Relaxed surfaces of SiCa2O4 (Fd-3m)

Miller indices refer to the conventional cell with roughly a = 8.8 Å. A slab's termination, or an adsorbate's site, needn't be the most stable one. Unless it was free, the lattice is the bulk crystal's, which may come from another functional.

A (110) slab (16 Ca, 32 O and 8 Si atoms), relaxed in r2SCAN:
56
Lattice="6.2111 0 0 0 8.7839 0 0 0 27.4423" pbc="T T F"
O 1.553 1.304 7.178
Ca 4.658 2.044 7.353
O 4.658 0.015 7.784
Ca 1.553 8.03 8.044
Si 1.553 1.958 8.672
O 0.112 2.836 8.791
O 2.993 2.836 8.791
O 3.297 6.797 8.897
O 6.02 6.797 8.897
Si 4.658 7.712 8.975
O 1.553 0.702 9.744
Ca 0.099 4.86 9.963
Ca 3.007 4.86 9.963
O 4.658 8.52 10.423
Ca 4.658 2.014 10.532
O 4.658 4.112 11.074
O 1.553 3.814 11.167
Ca 0.039 8.3 11.97
Ca 3.066 8.3 11.97
O 3.315 6 12.119
O 6.002 6 12.119
O 0.165 1.825 12.267
O 2.941 1.825 12.267
Si 1.553 2.745 12.382
Si 4.658 5.086 12.409
Ca 1.553 5.969 13.57
O 4.658 4.108 13.725
O 4.658 8.063 13.651
O 1.553 8.5 13.717
O 1.553 3.671 13.791
Ca 4.658 1.577 13.872
Si 1.553 0.694 15.033
Si 4.658 7.137 15.06
O 3.27 6.217 15.175
O 6.046 6.217 15.175
O 0.209 1.608 15.323
O 2.896 1.608 15.323
Ca 3.145 3.908 15.472
Ca 6.172 3.908 15.472
O 4.658 8.206 16.275
O 1.553 8.504 16.368
Ca 1.553 6.406 16.91
O 1.553 4.128 17.019
Ca 3.205 0.468 17.48
Ca 6.112 0.468 17.48
O 4.658 5.094 17.699
O 0.191 2.405 18.546
O 2.915 2.405 18.546
Si 1.553 3.32 18.467
O 3.218 7.228 18.652
O 6.099 7.228 18.652
Si 4.658 6.35 18.77
Ca 4.658 3.638 19.398
O 1.553 4.407 19.659
Ca 1.553 6.436 20.09
O 4.658 5.696 20.264

A (110) slab (16 Ca, 32 O and 8 Si atoms), relaxed in r2SCAN with the first 28 atoms held:
56
Lattice="6.2111 0 0 0 8.7839 0 0 0 26.0779" pbc="T T F"
O 1.553 4.259 10.616
O 4.658 4.525 10.616
Ca 4.658 2.196 10.804
Ca 1.553 6.588 10.804
O 1.553 0.133 10.992
O 4.658 8.651 10.992
Si 1.553 1.098 12.357
O 0.188 2.063 12.357
O 2.917 2.063 12.357
Ca 0 4.392 12.357
Ca 3.106 4.392 12.357
O 3.294 6.721 12.357
O 6.023 6.721 12.357
Si 4.658 7.686 12.357
O 1.553 0.133 13.721
O 4.658 8.651 13.721
Ca 4.658 2.196 13.91
Ca 1.553 6.588 13.91
O 1.553 4.259 14.098
O 4.658 4.525 14.098
Ca 0 0 15.462
Ca 3.106 0 15.462
O 0.188 2.329 15.462
O 2.917 2.329 15.462
Si 1.553 3.294 15.462
Si 4.658 5.49 15.462
O 3.294 6.455 15.462
O 6.023 6.455 15.462
Ca 4.658 2.74 7.633
Ca 1.553 6.044 7.633
O 4.658 0.589 7.693
O 1.553 8.195 7.693
O 1.553 3.906 7.844
O 4.658 4.878 7.844
Ca 0 0 9.105
Ca 3.106 0 9.105
O 0.163 2.32 9.338
O 2.942 2.32 9.338
Si 1.553 3.198 9.296
Si 4.658 5.586 9.296
O 3.269 6.464 9.338
O 6.048 6.464 9.338
O 1.553 4.156 16.909
O 4.658 4.627 16.909
Ca 4.658 2.306 17.084
Ca 1.553 6.478 17.084
O 1.553 0.123 17.216
O 4.658 8.661 17.216
Si 1.553 1.451 18.097
Si 4.658 7.333 18.097
O 0.203 2.099 18.584
O 2.903 2.099 18.584
O 3.308 6.685 18.584
O 6.008 6.685 18.584
Ca 0 4.392 18.714
Ca 3.106 4.392 18.714
